Relaxed surfaces of Hf3C2O (C2/m)

Miller indices refer to the conventional cell with roughly a = 10.8 Å, b = 3.2 Å, c = 9.2 Å, beta = 115.6°. A slab's termination, or an adsorbate's site, needn't be the most stable one. Unless it was free, the lattice is the bulk crystal's, which may come from another functional.

A (310) slab (20 C, 30 Hf and 10 O atoms), relaxed in PBEsol:
60
Lattice="7.2659 0 0 2.9481 8.6941 0 0 0 24.3246" pbc="T T F"
C 2.983 1.479 7.54
C 4.434 5.798 7.514
C 7.348 7.292 7.527
O 7.269 0.093 7.578
O 5.851 2.837 7.598
C 1.543 4.356 7.551
Hf 5.007 0.687 7.678
Hf 0.865 2.245 7.709
Hf 3.657 3.68 7.696
Hf 6.629 5.14 7.681
Hf 2.248 6.494 7.686
Hf 5.199 7.953 7.665
O 5.121 0.802 9.775
Hf 2.854 1.421 9.84
O 3.727 3.597 9.833
C 2.261 6.546 9.848
C 5.175 8.003 9.849
C 0.789 2.2 9.875
Hf 5.994 2.982 9.917
Hf 8.749 4.398 9.86
C 6.614 5.098 9.869
Hf 4.458 5.882 9.886
Hf 7.335 7.213 9.91
Hf 3.056 8.687 9.912
O 2.977 1.548 12.131
Hf 7.972 2.154 12.068
Hf 6.595 5.129 12.086
C 0.05 0.049 12.157
Hf 5.177 0.735 12.238
C 5.886 2.932 12.162
O 1.529 4.316 12.194
C 4.456 5.815 12.167
Hf 2.288 6.613 12.154
C 7.36 7.279 12.162
Hf 5.166 7.944 12.171
Hf 3.8 3.71 12.256
Hf 5.778 2.882 14.408
C 3.716 3.664 14.45
Hf 4.398 5.871 14.413
Hf 7.385 7.345 14.414
Hf 2.996 8.676 14.439
C 5.158 0.766 14.456
Hf 3.022 1.466 14.465
O 0.779 2.267 14.492
Hf 1.652 4.442 14.484
O 6.65 5.061 14.55
C 2.279 6.555 14.475
C 5.193 8.012 14.477
Hf 5.143 0.724 16.643
Hf 0.848 2.183 16.629
Hf 3.641 3.618 16.616
Hf 6.764 5.177 16.647
Hf 5.206 8.064 16.638
O 5.921 3.027 16.727
O 4.503 5.77 16.747
Hf 2.255 6.605 16.66
C 0.071 0.066 16.811
C 2.963 1.508 16.774
C 1.523 4.385 16.784
C 7.372 7.266 16.798

A (10-2) slab (20 C, 30 Hf and 10 O atoms), relaxed in PBEsol:
60
Lattice="3.2358 0 0 0 19.511 0 0 0 24.3492" pbc="T T F"
O 1.618 8.138 7.522
O 1.618 1.678 7.556
C 1.618 4.952 7.55
C 1.618 11.4 7.559
C 1.618 14.651 7.584
C 1.618 17.979 7.559
Hf 0 3.386 7.719
Hf 0 6.456 7.716
Hf 0 9.883 7.69
Hf 0 13.066 7.678
Hf 0 16.286 7.681
Hf 0 19.463 7.713
O 0 6.559 9.809
Hf 1.618 11.319 9.839
O 0 13.04 9.836
C 0 0.042 9.871
Hf 1.618 1.666 9.936
C 0 3.307 9.866
Hf 1.618 4.849 9.921
Hf 1.618 8.29 9.932
C 0 9.81 9.88
Hf 1.618 14.765 9.888
C 0 16.296 9.888
Hf 1.618 17.926 9.88
Hf 0 3.321 12.103
O 1.618 11.471 12.139
Hf 0 16.217 12.099
Hf 0 0.134 12.188
C 1.618 1.675 12.197
C 1.618 4.932 12.175
Hf 0 6.542 12.246
C 1.618 8.189 12.152
Hf 0 9.73 12.161
Hf 0 13.157 12.25
C 1.618 14.687 12.175
O 1.618 17.903 12.21
Hf 1.618 1.573 14.417
Hf 1.618 5.015 14.428
Hf 1.618 8.198 14.414
C 0 0.053 14.469
O 0 3.304 14.54
C 0 6.557 14.483
C 0 9.822 14.478
Hf 1.618 11.449 14.469
C 0 13.079 14.461
Hf 1.618 14.609 14.461
O 0 16.334 14.513
Hf 1.618 18.056 14.51
Hf 0 3.408 16.634
Hf 0 6.478 16.631
Hf 0 9.912 16.636
Hf 0 13.089 16.668
Hf 0 16.308 16.671
Hf 0 19.491 16.66
O 1.618 1.726 16.827
C 1.618 4.912 16.799
O 1.618 8.186 16.793
C 1.618 11.396 16.79
C 1.618 14.724 16.765
C 1.618 17.975 16.791

A (001) slab (8 C, 12 Hf and 4 O atoms), relaxed in PBEsol with the first 10 atoms held:
24
Lattice="3.2358 0 0 -1.6179 5.407 0 0 0 30.7489" pbc="T T F"
Hf 1.618 3.464 12.309
C 0 1.981 12.943
Hf 1.618 0.498 13.578
C 1.618 4.432 14.34
Hf 0 3.022 14.967
O 1.618 1.494 15.781
Hf 1.618 5.301 16.363
C 0 3.962 17.084
Hf 1.618 2.622 17.805
O 0 1.023 18.387
O 0 2.789 7.747
Hf 1.618 1.542 8.256
C 0 0.089 8.776
Hf 0 4.136 9.398
O 1.618 2.45 10.099
Hf 0 0.939 10.965
C 0 4.924 11.512
Hf 0 4.9 19.213
C 1.618 3.502 19.838
Hf 0 1.984 20.522
C 1.618 0.527 21.241
Hf 1.618 4.411 21.874
C 0 2.908 22.629
Hf 1.618 1.561 23.141

A (20-3) slab (16 C, 24 Hf and 8 O atoms), relaxed in PBEsol with the first 18 atoms held:
48
Lattice="3.2358 0 0 -1.6179 14.7943 0 0 0 26.9258" pbc="T T F"
C 0 9.637 11.293
Hf 1.618 11.221 11.597
C 0 12.869 11.791
Hf 1.618 14.388 12.06
O 1.618 1.316 12.241
Hf 0 2.967 12.655
C 1.618 4.48 12.807
Hf 0 5.994 12.959
O 1.618 7.645 13.372
Hf 0 9.367 13.553
C 1.618 10.887 13.822
Hf 0 12.534 14.016
C 1.618 14.118 14.32
Hf 1.618 0.908 14.624
C 0 2.555 14.817
Hf 1.618 4.074 15.087
O 0 5.796 15.267
Hf 1.618 7.447 15.681
Hf 0 0.499 7.611
C 1.618 1.963 7.784
Hf 0 3.606 8.167
C 1.618 5.159 8.269
Hf 0 6.758 8.616
C 1.618 8.434 8.761
Hf 0 9.877 9.138
O 1.618 11.544 9.31
Hf 0 13.217 9.588
C 1.618 14.785 9.783
Hf 1.618 1.494 9.994
O 0 3.217 10.288
Hf 1.618 4.91 10.563
C 0 6.423 10.793
Hf 1.618 8.026 11.04
C 0 8.942 15.824
Hf 1.618 10.443 16.003
O 0 12.152 16.385
Hf 1.618 13.858 16.528
C 1.618 0.574 16.861
Hf 0 2.261 17.151
C 1.618 3.879 17.351
Hf 0 5.43 17.491
C 1.618 7.032 17.915
Hf 0 8.536 17.998
O 1.618 10.225 18.42
Hf 0 11.872 18.454
C 1.618 13.281 18.819
Hf 1.618 0.2 18.961
O 0 1.435 19.25
